Relaxed structures: Fm-3m Pt(110) on Pm-3m HoMg(110)

11 cells of Pt(110) on 6 of HoMg(110), with [3-3-2] along [1-12]; the film is strained by −0.1% and −0.1% in the plane and +0.4% along its normal. The learned potential PET-MAD placed the film on the substrate, for up to three pairs of terminations. DFT then relaxed up to 6 Å on each side of the interface, with the rest of the substrate held and the rest of the film rigid, and the same atoms of each slab alone.

The interface (Ho30Mg30Pt99), relaxed in r2SCAN+rVV10:
159
Lattice="7.5273 5.3226 0 -7.5273 10.6453 0 0 0 38.4" pbc="T T F"
Mg 1.88 2.651 7.276
Mg -1.883 7.974 7.276
Mg 1.88 7.974 7.276
Mg 5.644 7.974 7.276
Mg -1.883 13.297 7.276
Mg 1.88 13.297 7.276
Ho -0.001 5.312 7.432
Ho 3.763 5.312 7.432
Ho -3.764 10.634 7.432
Ho -0.001 10.634 7.432
Ho 3.763 10.634 7.432
Ho -0.001 15.957 7.432
Ho -0.005 2.66 9.959
Ho 3.759 2.66 9.959
Mg -1.882 5.323 10.045
Mg 1.882 5.323 10.045
Mg 5.645 5.323 10.045
Ho -3.769 7.982 9.959
Ho -0.005 7.982 9.959
Ho 3.759 7.982 9.959
Mg -5.646 10.645 10.045
Mg -1.882 10.645 10.045
Mg 1.882 10.645 10.045
Ho -0.005 13.305 9.959
Ho 0 0 12.688
Mg -1.882 2.661 12.688
Mg 1.882 2.661 12.688
Ho -3.764 5.323 12.688
Ho 0 5.323 12.688
Ho 3.764 5.323 12.688
Mg -5.646 7.984 12.688
Mg -1.882 7.984 12.688
Mg 1.882 7.984 12.688
Ho -3.764 10.645 12.688
Ho 0 10.645 12.688
Mg -1.882 13.307 12.688
Ho -3.88 7.929 15.147
Mg -1.781 5.419 15.236
Ho -0.004 7.988 15.215
Ho 3.874 8.047 15.151
Mg 1.776 10.557 15.232
Mg 1.867 5.392 15.395
Mg -1.873 10.585 15.397
Ho 3.764 2.668 15.496
Ho -0.039 2.754 15.549
Mg 5.61 5.305 15.5
Mg -5.61 10.672 15.509
Ho 0.035 13.222 15.553
Ho -3.773 5.338 17.586
Mg 2.147 7.784 17.599
Mg -2.163 8.209 17.601
Ho -0.007 0.012 18.322
Mg 1.59 2.482 18.54
Ho 3.139 5.03 18.52
Ho -0.517 5.988 18.473
Mg 4.962 7.858 18.499
Mg -4.989 8.148 18.469
Ho 0.491 10.005 18.452
Ho -3.144 10.965 18.532
Mg -1.581 13.503 18.571
Pt -3.026 6.624 19.797
Pt 2.998 9.389 19.798
Pt -0.673 2.094 20.022
Pt 3.757 2.679 20.025
Pt 5.292 5.131 20.03
Pt 1.687 7.018 19.982
Pt -1.69 8.98 19.984
Pt -5.305 10.878 20.03
Pt 0.686 13.907 20.041
Pt 0.643 4.431 20.105
Pt -0.614 11.557 20.131
Pt -2.016 4.388 21.123
Pt 2.017 11.615 21.16
Pt -0.659 6.76 21.343
Pt 4.181 7.332 21.264
Pt -4.189 8.676 21.266
Pt 0.655 9.241 21.35
Pt 2.84 4.908 21.481
Pt -2.844 11.099 21.473
Pt -0.006 0.021 21.632
Pt 1.474 2.363 21.593
Pt -1.484 13.641 21.584
Pt -3.094 6.535 22.67
Pt 3.095 9.466 22.672
Pt -1.065 2.278 22.824
Pt 1.715 7.067 22.804
Pt -1.724 8.94 22.803
Pt 1.052 13.734 22.833
Pt 3.761 2.681 22.924
Pt 0.336 4.638 22.852
Pt 5.102 5.184 22.909
Pt -5.106 10.822 22.908
Pt -0.347 11.371 22.863
Pt -2.09 4.42 24.149
Pt -0.714 6.803 24.197
Pt 4.077 7.342 24.19
Pt -4.085 8.665 24.19
Pt 0.704 9.204 24.199
Pt 2.085 11.586 24.152
Pt -0.003 0.022 24.288
Pt 1.342 2.444 24.273
Pt 2.721 4.891 24.258
Pt -2.732 11.118 24.258
Pt -1.353 13.567 24.273
Pt -1.031 2.198 25.635
Pt 3.759 2.682 25.635
Pt 0.338 4.617 25.635
Pt 5.128 5.101 25.635
Pt -3.084 6.553 25.635
Pt 1.706 7.037 25.635
Pt -1.715 8.972 25.635
Pt 3.075 9.456 25.635
Pt -5.137 10.908 25.635
Pt -0.346 11.391 25.635
Pt 1.022 13.811 25.635
Pt -0.003 0.021 27.001
Pt 1.365 2.441 27.001
Pt -2.056 4.376 27.001
Pt 2.734 4.86 27.001
Pt -0.688 6.795 27.001
Pt 4.102 7.279 27.001
Pt -4.109 8.731 27.001
Pt 0.681 9.215 27.001
Pt -2.741 11.15 27.001
Pt 2.05 11.634 27.001
Pt -1.372 13.57 27.001
Pt -1.028 2.2 28.389
Pt 3.762 2.683 28.389
Pt 0.34 4.619 28.389
Pt 5.13 5.103 28.389
Pt -3.081 6.554 28.389
Pt 1.709 7.038 28.389
Pt -1.713 8.974 28.389
Pt 3.077 9.458 28.389
Pt -5.134 10.909 28.389
Pt -0.344 11.393 28.389
Pt 1.025 13.813 28.389
Pt 0.002 0.02 29.89
Pt 1.371 2.44 29.89
Pt -2.051 4.375 29.89
Pt 2.739 4.859 29.89
Pt -0.682 6.795 29.89
Pt 4.108 7.278 29.89
Pt -4.104 8.73 29.89
Pt 0.686 9.214 29.89
Pt -2.735 11.149 29.89
Pt 2.055 11.633 29.89
Pt -1.367 13.569 29.89
Pt -1.022 2.199 31.07
Pt 3.768 2.683 31.07
Pt 0.346 4.619 31.07
Pt 5.136 5.102 31.07
Pt -3.075 6.554 31.07
Pt 1.715 7.038 31.07
Pt -1.707 8.973 31.07
Pt 3.083 9.457 31.07
Pt -5.128 10.909 31.07
Pt -0.338 11.393 31.07
Pt 1.031 13.812 31.07

The strained slab of Fm-3m Pt(110) alone (Pt99), relaxed in r2SCAN+rVV10:
99
Lattice="7.5273 5.3226 0 -7.5273 10.6453 0 0 0 24" pbc="T T F"
Pt -1.036 2.209 6.591
Pt 3.755 2.693 6.591
Pt 0.333 4.629 6.591
Pt 5.123 5.113 6.591
Pt -3.089 6.564 6.591
Pt 1.702 7.048 6.591
Pt -1.72 8.984 6.591
Pt 3.07 9.467 6.591
Pt -5.141 10.919 6.591
Pt -0.351 11.403 6.592
Pt 1.017 13.822 6.592
Pt -0.01 0.031 7.752
Pt 1.359 2.45 7.752
Pt -2.063 4.386 7.752
Pt 2.727 4.87 7.753
Pt -0.694 6.806 7.752
Pt 4.096 7.289 7.753
Pt -4.115 8.741 7.752
Pt 0.675 9.225 7.752
Pt -2.747 11.16 7.753
Pt 2.043 11.644 7.753
Pt -1.378 13.58 7.753
Pt -1.038 2.206 9.268
Pt 3.752 2.69 9.268
Pt 0.33 4.626 9.268
Pt 5.121 5.11 9.268
Pt -3.091 6.561 9.268
Pt 1.699 7.045 9.268
Pt -1.722 8.981 9.268
Pt 3.068 9.464 9.268
Pt -5.144 10.916 9.268
Pt -0.354 11.4 9.268
Pt 1.015 13.819 9.268
Pt -0.012 0.029 10.603
Pt 1.356 2.448 10.603
Pt -2.065 4.383 10.603
Pt 2.725 4.867 10.603
Pt -0.697 6.803 10.603
Pt 4.093 7.287 10.603
Pt -4.118 8.738 10.603
Pt 0.672 9.222 10.603
Pt -2.75 11.158 10.603
Pt 2.041 11.641 10.603
Pt -1.381 13.577 10.603
Pt -1.039 2.206 12.008
Pt 3.751 2.69 12.008
Pt 0.33 4.626 12.008
Pt 5.12 5.109 12.008
Pt -3.092 6.561 12.008
Pt 1.698 7.045 12.008
Pt -1.723 8.98 12.008
Pt 3.067 9.464 12.008
Pt -5.145 10.916 12.008
Pt -0.355 11.4 12.008
Pt 1.014 13.819 12.008
Pt -0.012 0.03 13.374
Pt 1.357 2.449 13.374
Pt -2.065 4.384 13.374
Pt 2.726 4.868 13.374
Pt -0.696 6.804 13.374
Pt 4.094 7.288 13.374
Pt -4.117 8.739 13.374
Pt 0.673 9.223 13.374
Pt -2.749 11.159 13.374
Pt 2.041 11.643 13.374
Pt -1.38 13.578 13.374
Pt -1.037 2.208 14.762
Pt 3.753 2.692 14.762
Pt 0.332 4.627 14.762
Pt 5.122 5.111 14.762
Pt -3.09 6.563 14.762
Pt 1.701 7.047 14.762
Pt -1.721 8.982 14.762
Pt 3.069 9.466 14.762
Pt -5.142 10.918 14.762
Pt -0.352 11.402 14.762
Pt 1.016 13.821 14.762
Pt -0.006 0.029 16.264
Pt 1.362 2.448 16.264
Pt -2.059 4.383 16.264
Pt 2.731 4.867 16.264
Pt -0.691 6.803 16.264
Pt 4.1 7.287 16.264
Pt -4.112 8.738 16.264
Pt 0.678 9.222 16.264
Pt -2.744 11.158 16.264
Pt 2.047 11.642 16.264
Pt -1.375 13.577 16.264
Pt -1.031 2.208 17.444
Pt 3.759 2.691 17.444
Pt 0.338 4.627 17.444
Pt 5.128 5.111 17.444
Pt -3.084 6.562 17.444
Pt 1.707 7.046 17.444
Pt -1.715 8.982 17.444
Pt 3.075 9.466 17.444
Pt -5.136 10.917 17.444
Pt -0.346 11.401 17.444
Pt 1.022 13.82 17.444
